Relaxed structures: amorphous SiO2/HfO2 with an oxide layer of 75% Ra and 25% Zr

Each slab has the added oxide between SiO2 below and HfO2 above. Learned potentials melted, quenched and relaxed it. DFT then relaxed only its middle, for up to 12 steps.

A slab (Hf24O106Ra6Si24Zr2), relaxed in r2SCAN:
162
Lattice="10.5 0 0 0 10.5 0 0 0 30" pbc="T T F"
O 1.272 0.677 5.343
O 3.287 2.171 5.31
O 3.533 9.895 5.254
O 3.229 7.18 5.603
O 9.991 2.781 5.697
O 2.45 4.68 5.821
Si 2.821 0.724 5.857
O 9.232 0.253 6.046
O 5.011 3.895 5.997
Si 0.002 1.269 6.104
O 7.404 2.807 6.153
Si 3.462 3.5 6.217
Si 3.416 8.642 6.284
Si 2.376 6.126 6.515
Si 8.826 3.444 6.625
O 8.62 5.064 6.723
O 0.836 6.633 6.677
Si 6.089 3.212 7.001
O 1.993 8.897 7.08
O 4.726 8.61 7.218
O 7.237 9.408 7.171
Si 8.752 9.887 7.346
O 6.768 6.92 7.417
O 3.221 0.674 7.463
O 9.786 8.64 7.518
Si 0.744 7.982 7.607
O 0.48 1.343 7.663
O 5.498 1.942 7.823
O 3.233 3.182 7.816
Si 7.53 5.58 7.839
Si 6.188 8.374 7.835
O 3.021 6.167 8.03
O 6.457 4.384 8.052
O 9.069 2.975 8.167
Si 3.953 1.817 8.365
O 8.807 0.345 8.665
Si 9.789 1.639 8.724
O 1.105 7.509 9.144
O 8.297 5.786 9.265
Si 2.63 6.967 9.428
O 6.173 8.516 9.435
O 3.54 8.304 9.613
O 3.708 1.514 9.886
O 10.202 1.923 10.251
Si 4.898 8.586 10.442
Si 8.039 5.377 10.79
O 2.916 6.125 10.796
O 7.207 4.016 10.89
O 4.9 9.998 11.158
Si 4.372 1.013 11.277
O 5.743 1.874 11.344
O 5.077 7.427 11.542
Si 9.918 2.243 11.821
Si 6.871 2.807 11.944
O 8.289 6.388 11.907
O 8.28 1.989 12.126
O 10.091 3.854 12.115
Si 3.861 6.491 12.12
O 3.308 1.162 12.422
O 4.66 5.23 12.713
O 0.321 1.382 12.808
O 1.117 5.777 13.142
Ra 8.692 8.592 13.191
O 3.095 7.319 13.279
O 6.35 3.381 13.37
Si 0.048 4.638 13.558
Zr 2.181 2.035 13.859
Si 4.989 4.201 13.948
O 3.69 3.301 14.081
Si 1.683 6.988 14.13
O 0.622 8.2 14.138
O 0.776 3.464 14.45
O 9.307 5.171 14.389
Ra 8.473 2.533 14.988
O 5.754 0.163 15.146
O 5.442 4.839 15.351
O 7.089 8.322 15.378
O 8.535 10.48 15.416
O 2.515 1.126 15.52
O 2.002 6.549 15.639
Si 7.075 9.875 15.838
Ra 4.751 7.414 16.349
Ra 0.601 9.791 16.329
Zr 4.442 0.601 16.649
Ra 9.88 6.19 16.726
O 4.628 2.565 16.913
O 3.181 9.582 17.053
O 7.446 3.094 17.188
Hf 5.791 4.174 17.333
O 6.633 10.172 17.404
O 6.849 5.874 17.556
Ra 2.153 2.93 17.846
O 3.973 5.022 18.626
O 1.009 5.085 18.639
O 1.183 0.617 18.654
O 4.002 0.711 18.79
O 9.073 0.99 18.848
O 1.208 8.031 18.764
O 8.98 8.026 18.896
O 8.93 4.655 18.994
O 3.77 7.934 19.026
Hf 7.987 2.732 19.139
O 6.494 8.112 19.06
Hf 2.55 9.7 19.157
Hf 2.357 6.404 19.316
Hf 7.629 6.42 19.328
Hf 7.563 9.876 19.339
O 6.276 3.864 19.392
O 6.663 1.298 19.621
O 0.858 2.829 20.305
Hf 10.488 0.986 20.372
Hf 4.945 0.957 20.535
Hf 4.824 4.621 20.502
Hf 10.368 4.59 20.46
Hf 5.106 8.026 20.533
Hf 10.329 8.085 20.488
O 6.156 6.221 20.69
O 1.046 9.733 20.724
O 1.004 6.362 20.818
O 6.183 9.761 20.827
O 4.011 2.789 20.909
O 3.681 9.785 20.934
O 8.971 9.795 20.906
O 8.9 2.842 20.959
O 3.617 6.266 20.98
O 8.961 6.358 20.975
O 10.122 1.044 22.633
O 4.87 1.054 22.618
O 10.124 4.545 22.635
O 4.871 4.551 22.619
O 10.123 8.048 22.636
O 4.872 8.052 22.615
O 2.343 1.048 22.814
O 7.596 1.057 22.825
O 2.346 4.551 22.817
O 7.597 4.554 22.824
O 2.343 8.05 22.812
O 7.6 8.055 22.824
Hf 3.463 2.8 23.1
Hf 8.714 2.804 23.119
Hf 3.462 6.303 23.099
Hf 8.714 6.303 23.12
Hf 3.462 9.8 23.097
Hf 8.714 9.806 23.118
Hf 0.881 1.046 24.212
Hf 6.122 1.056 24.207
Hf 0.883 4.547 24.214
Hf 6.124 4.554 24.207
Hf 0.882 8.048 24.214
Hf 6.124 8.055 24.204
O 2.033 2.797 24.631
O 4.833 2.807 24.575
O 7.274 2.807 24.642
O 10.091 2.797 24.588
O 2.029 6.302 24.632
O 4.831 6.308 24.573
O 7.271 6.305 24.637
O 10.086 6.296 24.593
O 2.031 9.795 24.632
O 4.831 9.805 24.571
O 7.271 9.807 24.637
O 10.087 9.804 24.591

A slab (Hf24O106Ra6Si24Zr2), relaxed in r2SCAN:
162
Lattice="10.5 0 0 0 10.5 0 0 0 30" pbc="T T F"
O 6.418 1.572 5.405
O 6.151 4.342 5.431
O 4.098 6.416 5.406
O 1.29 6.825 5.45
O 8.534 3.008 5.578
O 9.166 7.465 5.55
O 7.341 9.453 5.712
O 0.769 2.7 5.977
Si 6.956 3.012 5.974
O 10.021 4.987 6.04
Si 5.498 5.743 6.038
O 6.619 6.899 5.982
O 4.811 10.078 5.97
Si 2.75 7.057 6.145
Si 6.309 0.128 6.164
Si 10.364 6.546 6.18
Si 7.791 7.989 6.265
O 2.642 0.963 6.435
Si 9.867 3.431 6.385
O 2.774 8.665 6.376
Si 3.431 10.082 6.799
Si 2.055 2.389 6.933
O 3.116 3.634 6.954
O 5.06 5.32 7.545
O 2.64 6.227 7.539
O 6.863 2.955 7.607
O 6.517 0.387 7.749
O 10.346 6.828 7.791
Si 3.524 4.917 7.898
O 8.091 8.083 7.872
O 9.66 3.035 7.96
O 3.594 10.123 8.405
O 1.585 2.335 8.491
Si 6.589 1.735 8.635
Si 9.029 7.041 8.711
O 8.13 5.674 8.885
Si 0.222 2.803 9.211
O 5.094 2.085 9.296
O 3.364 4.55 9.436
O 7.56 1.307 9.886
Si 3.427 9.669 9.942
O 0.503 4.06 10.145
O 9.37 7.736 10.149
O 0.046 1.513 10.226
O 4.001 8.192 10.245
Si 7.395 5.582 10.338
O 1.889 10.009 10.403
O 6.721 4.131 10.489
Si 4.226 1.802 10.649
O 6.269 6.721 10.642
O 1.002 6.527 10.691
O 4.31 0.198 10.817
Si 1.345 0.921 11.015
O 2.602 2.054 10.968
Zr 2.174 5.003 10.968
Si 10.016 6.713 11.261
Si 4.83 7.229 11.286
O 8.656 5.739 11.41
Si 7.679 0.863 11.452
O 3.888 6.028 11.746
O 4.922 2.7 11.823
Si 6.366 3.447 11.91
O 8.998 0.088 11.954
O 6.493 10.406 11.954
O 7.553 2.333 12.213
O 0.914 0.709 12.587
O 5.328 8.138 12.585
O 10.299 6.942 12.869
O 1.588 4.862 12.954
O 6.526 4.452 13.136
Si 5.656 9.661 13.141
Si 9.932 0.299 13.285
O 4.367 10.468 13.689
Si 0.427 5.676 13.799
O 9.685 4.612 13.95
Ra 7.775 7.087 13.939
O 9.448 1.656 14.058
Zr 8.102 3.279 14.383
O 9.98 9.648 14.377
O 6.566 9.548 14.487
Ra 1.304 2.75 14.588
O 6.384 2.143 14.715
Ra 4.667 4.557 15.158
O 0.975 6.112 15.22
Hf 5.108 0.861 15.354
O 7.402 4.958 15.472
O 3.555 1.938 15.648
O 8.478 2.84 16.317
Ra 8.346 10.499 16.447
Ra 1.88 0.078 17.04
O 0.722 2.463 17.184
O 5.782 3.074 17.242
O 5.424 10.418 17.176
Hf 7.434 4.227 17.305
O 6.074 5.928 17.377
Ra 0.434 6.615 17.762
O 9.066 8.289 18.382
O 9.125 4.497 18.632
O 8.787 1.365 18.726
O 1.969 8.69 18.74
O 3.672 1.317 18.823
Hf 10.377 2.583 18.872
O 3.877 4.749 18.851
Hf 4.98 2.954 19.026
Hf 5.404 6.264 19.141
O 4.612 8.161 19.087
Hf 5.166 10.181 19.117
O 0.921 0.898 19.512
O 6.505 4.275 19.533
O 6.079 1.472 19.868
O 6.952 9.659 19.852
O 1.411 3.316 20.114
O 7.06 6.676 20.13
O 1.653 6.446 20.167
Hf 8.445 8.242 20.182
Hf 2.886 8.101 20.293
Hf 7.971 0.994 20.445
Hf 2.505 1.417 20.471
Hf 2.664 4.828 20.504
Hf 8.239 4.888 20.451
O 3.706 10.07 20.803
O 9.003 2.945 20.89
O 3.906 3.013 20.929
O 4.111 6.394 20.938
O 9.403 6.476 20.922
O 9.244 9.985 20.978
O 2.761 1.241 22.572
O 8.011 1.241 22.574
O 2.761 4.743 22.572
O 8.011 4.742 22.574
O 2.762 8.241 22.571
O 8.012 8.239 22.573
O 0.039 1.238 22.774
O 5.29 1.24 22.77
O 0.039 4.738 22.772
O 5.29 4.739 22.768
O 0.04 8.238 22.771
O 5.289 8.241 22.768
Hf 4.178 2.991 23.055
Hf 9.427 2.987 23.06
Hf 4.177 6.49 23.054
Hf 9.427 6.487 23.059
Hf 4.179 9.991 23.056
Hf 9.428 9.986 23.059
Hf 1.515 1.238 24.159
Hf 6.764 1.239 24.159
Hf 1.515 4.737 24.159
Hf 6.764 4.739 24.159
Hf 1.516 8.236 24.158
Hf 6.763 8.239 24.158
O 2.81 2.99 24.527
O 8.06 2.991 24.533
O 2.811 6.49 24.53
O 8.06 6.49 24.533
O 2.812 9.99 24.528
O 8.06 9.988 24.531
O 0.369 2.988 24.587
O 5.619 2.991 24.582
O 0.371 6.488 24.584
O 5.619 6.49 24.581
O 0.37 9.987 24.584
O 5.619 9.991 24.581

A slab (Hf24O106Ra6Si24Zr2), relaxed in r2SCAN:
162
Lattice="10.5 0 0 0 10.5 0 0 0 30" pbc="T T F"
O 2.559 4.74 5.281
O 4.433 6.752 5.295
O 5.259 4.156 5.351
O 10.474 4.151 5.618
Si 4.066 5.213 5.729
O 2.59 8.597 5.728
O 5.955 1.586 5.836
O 5.133 9.379 5.791
O 7.864 3.404 6.029
O 10.284 9.016 6.006
Si 4.122 8.143 6.134
Si 6.244 3.152 6.215
Si 1.242 4.993 6.233
O 0.971 6.608 6.264
O 7.634 10.082 6.292
Si 6.064 0.06 6.449
Si 1.165 8.214 6.435
Si 9.262 3.897 6.693
Si 8.955 9.348 6.931
O 3.843 5.244 7.328
O 9.126 5.378 7.335
O 8.441 7.936 7.505
O 4.256 7.725 7.732
O 5.896 3.523 7.761
O 1.379 4.453 7.785
O 5.434 0.229 7.949
O 9.848 2.943 7.908
O 1.408 8.662 7.968
O 6.817 6.023 8.109
O 9.446 10.3 8.146
Si 8.358 6.497 8.185
Si 3.867 6.323 8.522
Si 6.134 4.733 8.822
Si 0.545 3.571 8.882
O 2.545 6.651 9.331
Si 5.715 0.03 9.5
Si 8.737 0.29 9.529
O 4.846 5.477 9.517
Si 1.671 8.004 9.478
O 7.17 0.754 9.594
O 8.761 6.715 9.681
O 1.489 2.617 9.779
O 0.018 4.722 9.905
O 7.142 4.328 10.081
O 4.404 0.692 10.211
O 9.514 1.524 10.226
O 5.77 9.032 10.181
O 2.497 9.147 10.255
Si 9.957 6.098 10.533
O 0.529 7.347 10.489
O 8.784 9.53 10.531
Si 3.292 10.309 11.045
Si 1.814 2.42 11.408
O 2.207 0.826 11.618
Si 7.784 4.527 11.593
Si 9.427 1.954 11.799
O 9.108 5.517 11.8
Si 5.625 8.832 11.822
O 8.26 3.037 12.067
O 2.897 3.322 12.092
Si 8.472 9.662 12.116
O 0.357 2.567 12.186
O 4.22 9.614 12.217
O 5.602 7.332 12.34
O 6.868 9.688 12.44
O 9.033 0.621 12.655
O 6.687 4.984 12.657
O 9.283 8.508 12.811
Si 6.012 6.222 13.533
Ra 2.281 5.479 13.671
Ra 4.773 1.966 13.874
O 4.774 5.626 14.295
O 7.176 6.914 14.434
Zr 10.303 8.977 14.474
O 0.838 7.458 14.7
O 1.101 10.436 14.792
O 1.338 4.359 15.734
O 8.788 8.61 15.797
O 6.189 1.948 15.921
Si 7.575 7.465 15.939
Ra 9.067 3.434 16.061
O 3.348 2.125 16.337
Zr 2.222 0.403 16.38
O 3.723 9.547 16.383
O 6.297 8.207 16.596
O 8.129 6.275 16.859
O 0.661 1.76 17.06
Hf 5.272 2.963 17.347
Ra 0.54 7.176 17.317
Hf 1.821 3.546 17.428
O 6.929 4.09 17.387
Hf 4.517 8.22 17.621
O 3.749 4.31 17.739
O 1.481 9.883 17.944
O 0.035 4.516 18.033
Ra 7.2 10.465 18.133
O 3.11 7.004 18.26
Hf 7.328 5.465 18.768
O 9.111 1.644 18.949
O 5.405 1.76 18.885
O 5.721 6.78 18.943
Hf 0.392 0.759 18.98
O 1.946 2.123 19.162
O 9.038 6.723 19.236
O 4.794 9.163 19.309
Hf 3.938 5.427 19.521
O 5.762 4.33 19.642
O 1.936 4.811 19.647
O 10.075 9.394 19.695
O 8.521 4.226 19.914
Hf 10.398 5.194 19.947
O 7.334 9.149 20.438
Ra 2.26 8.897 20.552
Hf 5.344 2.585 20.715
Hf 5.769 7.931 20.721
Hf 9.013 8.074 20.738
Hf 9.028 2.491 20.765
Hf 2.096 2.983 20.943
O 3.825 3.944 20.999
O 0.309 1.237 21.064
O 3.983 6.833 21.083
O 3.704 1.449 21.214
O 7.204 1.781 21.192
O 0.174 3.691 21.206
O 7.288 6.675 21.168
O 0.236 6.831 21.161
O 2.033 4.985 22.806
O 5.535 4.985 22.806
O 9.036 4.985 22.805
O 2.035 10.234 22.808
O 5.533 10.234 22.808
O 9.037 10.234 22.808
O 2.035 2.259 23
O 5.535 2.26 23.002
O 9.032 2.26 23
O 2.034 7.511 22.998
O 5.535 7.511 23.001
O 9.034 7.511 23
Hf 0.283 1.145 23.29
Hf 3.784 1.145 23.291
Hf 7.283 1.145 23.291
Hf 0.283 6.395 23.288
Hf 3.784 6.396 23.288
Hf 7.284 6.396 23.289
Hf 2.035 3.731 24.389
Hf 5.535 3.731 24.39
Hf 9.034 3.732 24.389
Hf 2.034 8.981 24.39
Hf 5.535 8.981 24.391
Hf 9.036 8.981 24.391
O 0.283 2.584 24.812
O 3.784 2.584 24.815
O 7.284 2.583 24.818
O 0.283 5.026 24.763
O 3.783 5.025 24.763
O 7.286 5.025 24.762
O 0.285 7.833 24.814
O 3.783 7.833 24.815
O 7.285 7.833 24.817
O 0.285 10.275 24.765
O 3.784 10.275 24.766
O 7.284 10.274 24.765

A slab (Hf24O106Ra6Si24Zr2), relaxed in r2SCAN:
162
Lattice="10.5 0 0 0 10.5 0 0 0 30" pbc="T T F"
O 8.712 0.802 5.442
O 3.571 0.845 5.609
O 0.924 1.578 5.557
O 3.072 6.178 5.598
O 9.361 3.34 5.684
O 2.744 3.464 5.698
O 6.132 10.405 5.84
O 8.337 8.736 5.884
Si 9.87 1.815 6.022
O 0.664 5.128 6.005
Si 2.43 1.911 6.126
O 8.807 6.131 6.094
O 4.128 8.732 6.068
Si 2.249 4.91 6.246
Si 7.721 10.218 6.186
Si 9.651 4.77 6.428
Si 4.583 10.281 6.367
Si 3.612 7.319 6.654
Si 8.448 7.494 6.924
O 4.711 6.505 7.533
O 9.931 1.533 7.626
O 7.008 7.413 7.618
O 2.352 7.602 7.664
O 2.51 1.845 7.753
O 7.852 10.403 7.798
O 2.392 4.998 7.871
O 4.439 0.126 7.97
O 9.295 4.494 8.001
O 9.434 7.773 8.202
O 7.606 2.42 8.294
O 6.715 4.896 8.382
Si 6.062 6.389 8.393
Si 8.604 1.15 8.479
Si 2.115 6.365 8.703
Si 3.667 1.329 8.772
Si 7.96 3.932 8.753
O 4.771 2.489 9.148
O 0.709 6.475 9.438
Si 9.842 7.275 9.649
O 8.936 1.031 10.047
O 3.1 6.347 9.998
O 5.87 6.731 9.961
O 2.894 0.842 10.094
O 8.218 3.831 10.35
O 8.936 6.19 10.441
O 9.798 8.602 10.489
Si 5.382 2.701 10.695
O 6.59 1.688 10.98
O 5.665 4.286 11.052
Si 9.185 4.776 11.217
O 0.13 4.131 11.257
Si 5.686 5.892 11.323
Si 8.08 1.14 11.467
Si 2.914 1.337 11.627
Si 2.891 6.454 11.602
O 4.287 2.209 11.819
Si 9.358 9.2 11.919
O 7.918 10.019 11.855
O 1.776 2.388 12.074
O 2.29 7.872 12.06
O 2.216 5.142 12.248
O 4.4 6.323 12.187
O 6.728 6.557 12.413
O 0.04 10.085 12.383
Si 1.202 3.89 12.456
O 2.946 0.034 12.554
O 8.587 1.942 12.731
O 8.825 5.145 12.775
O 9.028 7.894 12.909
Si 8.169 6.573 13.181
Si 2.666 9.025 13.195
O 4.159 8.629 13.771
O 0.752 3.828 13.975
Ra 0.324 1.076 14.248
Ra 5.453 0.761 14.407
O 1.625 9.086 14.38
Zr 5.613 7.402 14.547
O 7.737 6.584 14.734
O 3.047 1.266 15.339
O 4.661 6.16 15.552
O 6.141 8.851 15.749
Ra 9.172 4.284 15.788
Ra 2.964 3.971 15.99
O 5.912 2.512 16.321
Ra 2.493 7.665 16.344
Ra 8.742 8.689 16.336
O 0.758 2.186 16.856
O 0.749 5.616 16.919
Zr 2.357 0.75 17.063
O 0.881 9.77 17.117
O 3.651 9.913 18.147
O 3.65 1.905 18.189
Hf 5.657 2.534 18.199
O 6.885 4.314 18.337
O 4.336 4.378 18.428
O 6.894 7.55 18.352
O 6.33 0.525 18.463
O 9.493 4.087 18.49
O 9.319 0.543 18.561
O 4.329 7.415 18.55
O 9.594 7.672 18.568
Hf 0.07 2.315 18.737
Hf 5.582 9.163 18.698
O 1.52 7.611 18.752
Hf 0.478 5.75 18.896
Hf 5.712 5.884 18.9
Hf 0.469 9.378 19.099
O 1.441 0.884 19.239
O 1.472 3.738 19.159
Hf 3.281 0.499 20.012
O 7.017 2.407 20
Hf 8.005 0.621 20.073
Hf 3.19 4.125 20.088
Hf 8.165 4.108 20.056
Hf 3.013 7.584 20.125
Hf 8.265 7.6 20.081
O 7.078 9.289 20.172
O 1.992 5.818 20.302
O 7.101 5.883 20.366
O 9.623 5.829 20.511
O 1.984 9.346 20.46
O 4.516 9.345 20.499
O 4.15 2.321 20.602
O 9.529 2.348 20.557
O 4.466 5.809 20.576
O 9.579 9.336 20.602
O 3.195 0.588 22.223
O 8.448 0.582 22.221
O 3.196 4.075 22.213
O 8.45 4.094 22.213
O 3.201 7.565 22.219
O 8.454 7.593 22.212
O 0.474 0.584 22.427
O 5.72 0.586 22.417
O 0.473 4.087 22.415
O 5.725 4.084 22.401
O 0.48 7.587 22.412
O 5.726 7.581 22.402
Hf 4.604 2.336 22.703
Hf 9.861 2.337 22.706
Hf 4.605 5.831 22.697
Hf 9.861 5.839 22.698
Hf 4.612 9.33 22.701
Hf 9.861 9.334 22.71
Hf 1.946 0.582 23.811
Hf 7.192 0.586 23.801
Hf 1.945 4.083 23.802
Hf 7.189 4.089 23.793
Hf 1.944 7.578 23.804
Hf 7.194 7.584 23.794
O 0.794 2.337 24.236
O 3.235 2.335 24.179
O 6.042 2.342 24.226
O 8.481 2.343 24.167
O 0.791 5.837 24.231
O 3.234 5.822 24.173
O 6.04 5.835 24.223
O 8.481 5.843 24.164
O 0.796 9.329 24.241
O 3.236 9.326 24.167
O 6.045 9.332 24.225
O 8.484 9.335 24.177

A slab (Hf24O106Ra6Si24Zr2), relaxed in r2SCAN:
162
Lattice="10.5 0 0 0 10.5 0 0 0 30" pbc="T T F"
O 4.519 5.859 5.266
O 6.736 7.377 5.405
O 4.384 8.617 5.368
O 4.951 3.143 5.601
O 8.844 5.83 5.743
O 5.227 0.574 5.803
Si 5.155 7.275 5.789
O 8.979 3.137 5.942
O 2.621 10.382 6.055
O 0.638 4.596 6.2
Si 4.517 4.554 6.257
Si 8.043 7.101 6.34
Si 4.161 9.939 6.274
O 8.569 0.456 6.449
O 9.036 8.365 6.402
O 1.422 2.11 6.51
Si 9.541 4.578 6.459
Si 5.426 1.963 6.618
Si 8.461 1.982 6.964
O 3.075 4.313 6.95
Si 1.598 0.597 7.091
Si 1.624 3.633 7.064
O 6.899 2.22 7.183
Si 9.264 9.726 7.238
O 0.322 10.137 7.283
O 5.689 4.797 7.364
O 5.017 7.252 7.415
O 7.51 6.721 7.837
O 4.37 9.854 7.914
O 4.508 1.939 7.972
O 9.303 4.631 8.092
Si 6.006 6.187 8.136
O 9.339 2.092 8.345
O 2.257 0.732 8.569
O 1.1 3.578 8.617
O 8.564 9.489 8.706
Si 3.866 0.668 8.755
Si 10.008 3.449 8.977
O 10.247 7.695 9.147
O 2.345 6.932 9.237
O 5.559 6.151 9.689
Si 9.028 8.515 9.876
Si 0.971 7.16 10.019
O 4.441 0.838 10.258
Zr 3.899 6.965 10.446
O 3.794 8.921 10.451
O 10.009 3.167 10.583
O 8.097 7.38 10.584
O 0.566 5.805 10.828
O 9.521 9.489 11.09
O 1.185 8.196 11.286
Si 4.308 10.143 11.349
O 3.082 5.345 11.468
Si 0.143 2.751 12.04
O 5.7 9.645 12.044
O 1.348 1.668 12.113
Si 1.564 5.394 12.053
Si 8.141 6.854 12.139
Si 10.436 8.739 12.208
O 8.23 5.297 12.503
O 3.38 0.155 12.555
O 0.856 4.102 12.694
O 4.152 7.583 12.675
O 6.708 7.289 12.773
O 9.43 7.595 12.841
Ra 5.29 4.307 13.038
O 9.49 2.414 13.102
Si 5.597 8.423 13.133
Si 2.531 1.371 13.233
O 1.666 6.476 13.271
O 0.45 9.614 13.409
O 3.382 2.634 13.686
Si 3.03 7.165 13.885
Zr 8.828 4.069 14.095
O 1.958 0.694 14.647
O 2.511 8.507 14.607
O 5.586 8.814 14.629
O 7.125 3.579 14.733
O 3.776 6.051 14.727
Si 1.362 9.654 14.775
O 9.889 4.627 15.616
Ra 2.235 4.173 15.927
O 0.436 9.49 16.045
Ra 5.525 0.516 16.157
Ra 9.368 7.439 16.545
Ra 5.283 7.083 16.829
Ra 10.253 1.444 16.974
O 7.371 9.052 17.156
O 3.887 9.372 17.152
O 4.147 4.575 17.348
O 6.196 0.666 18.645
O 1.329 2.646 18.77
O 1.773 0.096 18.881
O 9.171 0.208 18.974
O 8.989 2.856 18.971
O 3.833 6.89 19.011
O 1.615 8.053 19.043
O 9.177 8.165 19.036
Hf 3.413 9.175 18.986
O 5.562 3.065 19.075
O 1.952 5.09 19.145
Hf 7.309 9.532 19.08
O 8.861 5.409 19.241
Hf 4.024 4.567 19.302
O 5.492 8.703 19.324
Hf 7.301 3.996 19.36
O 6.072 5.576 19.538
Hf 0.173 4.218 19.572
Hf 0.24 9.478 19.579
O 3.821 0.418 20.232
Hf 5.499 1.482 20.399
Hf 2.027 1.58 20.392
Hf 9.002 1.497 20.648
Hf 2.136 6.702 20.562
Hf 9.11 6.939 20.631
Hf 5.266 7.139 20.608
O 3.615 2.921 20.797
O 7.294 0.428 20.864
O 0.276 5.729 20.91
O 0.279 0.471 20.96
O 7.291 7.916 20.96
O 0.181 2.985 21.098
O 7.35 3.086 21.064
O 3.804 5.642 21.093
O 0.151 8.235 21.143
O 3.555 8.294 21.096
O 1.973 1.806 22.738
O 5.465 1.804 22.739
O 8.96 1.804 22.74
O 1.969 7.062 22.713
O 5.463 7.058 22.717
O 8.961 7.059 22.714
O 1.97 4.333 22.923
O 5.465 4.331 22.933
O 8.966 4.33 22.928
O 1.972 9.589 22.911
O 5.474 9.587 22.914
O 8.97 9.588 22.912
Hf 0.218 3.218 23.22
Hf 3.717 3.215 23.225
Hf 7.215 3.216 23.226
Hf 0.22 8.473 23.191
Hf 3.721 8.47 23.193
Hf 7.22 8.469 23.195
Hf 1.973 0.549 24.315
Hf 5.472 0.548 24.318
Hf 8.97 0.548 24.317
Hf 1.969 5.811 24.302
Hf 5.465 5.811 24.309
Hf 8.967 5.811 24.304
O 0.219 1.844 24.69
O 3.719 1.843 24.699
O 7.215 1.845 24.701
O 0.219 4.663 24.738
O 3.714 4.66 24.745
O 7.217 4.663 24.744
O 0.216 7.103 24.663
O 3.715 7.102 24.67
O 7.215 7.103 24.672
O 0.221 9.9 24.729
O 3.723 9.899 24.729
O 7.224 9.9 24.735

A slab (Hf24O106Ra6Si24Zr2), relaxed in r2SCAN:
162
Lattice="10.5 0 0 0 10.5 0 0 0 30" pbc="T T F"
O 7.79 6.24 5.345
O 10.41 6.859 5.335
O 4.939 6.402 5.397
O 6.233 4.165 5.57
O 9.533 4.225 5.676
O 2.525 7.428 5.72
O 0.733 9.463 5.707
O 2.498 0.951 5.885
Si 6.339 5.727 5.9
Si 9.263 5.832 5.928
O 10.414 1.648 5.992
O 7.831 2.153 5.967
O 5.089 1.95 6.129
Si 0.988 7.881 6.056
Si 1.001 0.464 6.333
Si 6.422 2.822 6.438
Si 9.294 2.764 6.401
Si 3.802 6.824 6.512
Si 3.625 1.691 6.797
O 2.949 3.075 7.284
O 3.467 5.588 7.546
O 6.349 5.993 7.507
O 4.55 7.909 7.477
O 9.305 6.053 7.552
O 0.857 7.606 7.658
O 0.977 0.293 7.939
O 1.061 4.887 7.895
O 3.947 0.714 8.03
O 9.174 3.035 8.025
O 6.599 3.22 8.025
O 7.126 8.416 7.982
Si 2.572 4.368 8.158
Si 5.906 7.375 8.212
Si 0.24 6.236 8.288
O 9.079 9.995 8.671
O 6.504 0.295 8.775
Si 7.905 3.385 9.002
Si 7.565 9.588 9.001
Si 4.951 0.363 9.218
Si 0.112 10.254 9.201
O 2.791 4.145 9.748
O 7.944 4.881 9.676
O 5.42 6.994 9.716
O 4.602 9.411 9.813
O 10.234 6.243 9.878
O 0.958 9.079 9.973
O 10.487 0.866 10.331
O 8.309 2.428 10.279
O 4.633 1.408 10.401
O 7.437 9.257 10.538
O 0.455 3.342 10.59
Si 8.884 5.729 10.735
Si 4.638 8.054 10.657
Si 9.824 2.197 10.924
Si 1.964 3.694 11.088
O 3.098 7.813 11.132
Si 1.894 8.963 11.302
O 8.095 6.999 11.43
O 2.686 10.354 11.578
Si 3.669 1.146 11.69
O 2.649 2.392 11.798
Si 7.285 8.336 11.851
O 9.119 4.777 12.026
O 5.62 8.089 11.968
O 2.022 4.771 12.288
O 9.657 2.002 12.499
O 0.982 8.583 12.571
O 4.663 0.98 12.929
O 7.587 9.355 13.047
Zr 8.683 3.539 13.567
Hf 6.408 0.375 13.698
O 7.547 1.908 14.234
Zr 1.443 4.845 14.213
Si 0.967 8.375 14.228
Ra 4.26 7.329 14.331
O 1.112 6.754 14.474
O 10.413 3.659 14.567
Ra 0.624 0.941 14.67
O 2.265 9.136 14.823
O 7.8 4.668 14.923
O 6.759 7.13 14.872
O 10.152 8.917 14.94
O 5.74 10.028 15.205
Si 6.788 5.739 15.64
O 2.65 4.562 15.677
O 5.318 5.044 15.678
Ra 7.927 8.942 16.544
O 10.179 1.067 17.023
O 3.73 7.03 17.003
Ra 7.591 2.63 17.078
O 7.276 5.957 17.179
Hf 3.96 5.117 17.252
Ra 3.88 9.831 17.251
Ra 0.711 6.917 17.401
O 6.352 0.445 17.868
O 5.144 3.67 18.241
O 2.316 5.062 18.557
O 1.507 9.274 18.636
Hf 0.151 0.447 18.785
O 8.939 7.358 18.813
O 8.871 4.361 18.869
O 8.914 9.936 18.981
Hf 7.639 5.897 19.156
O 2.003 1.432 19.299
O 5.516 5.84 19.507
O 5.265 9.016 19.471
Hf 6.271 0.426 19.766
O 7.173 2.266 19.936
O 9.999 1.746 20.108
Hf 5.488 3.659 20.18
O 0.774 6.995 20.18
O 4.684 1.692 20.253
Hf 1.952 5.393 20.428
Hf 8.893 8.598 20.448
Hf 8.997 3.286 20.545
Hf 1.927 8.609 20.494
O 3.318 7.046 20.74
Hf 5.329 7.512 20.661
O 7.339 7.231 20.751
Hf 2.836 1.629 20.933
O 3.579 4.088 21.01
O 7.232 4.539 21.007
O 0.262 4.408 21.07
O 0.205 9.585 21.05
O 7.343 9.833 21.099
O 3.307 10.102 21.087
O 1.941 3.147 22.687
O 5.439 3.146 22.687
O 8.94 3.147 22.688
O 1.938 8.397 22.688
O 5.441 8.397 22.69
O 8.94 8.397 22.69
O 1.941 0.422 22.883
O 5.443 0.421 22.882
O 8.94 0.421 22.887
O 1.944 5.672 22.88
O 5.44 5.671 22.883
O 8.941 5.67 22.886
Hf 0.192 4.558 23.171
Hf 3.691 4.557 23.172
Hf 7.189 4.558 23.172
Hf 0.191 9.807 23.174
Hf 3.691 9.809 23.172
Hf 7.19 9.808 23.176
Hf 1.942 1.894 24.27
Hf 5.441 1.892 24.27
Hf 8.941 1.893 24.272
Hf 1.942 7.142 24.27
Hf 5.44 7.142 24.272
Hf 8.942 7.142 24.273
O 0.192 3.184 24.641
O 3.691 3.186 24.643
O 7.187 3.185 24.642
O 0.191 8.432 24.645
O 3.687 8.436 24.642
O 7.19 8.435 24.648
O 0.192 0.745 24.697
O 3.692 0.746 24.697
O 7.19 0.745 24.701
O 0.194 5.993 24.696
O 3.692 5.995 24.699
O 7.189 5.996 24.696
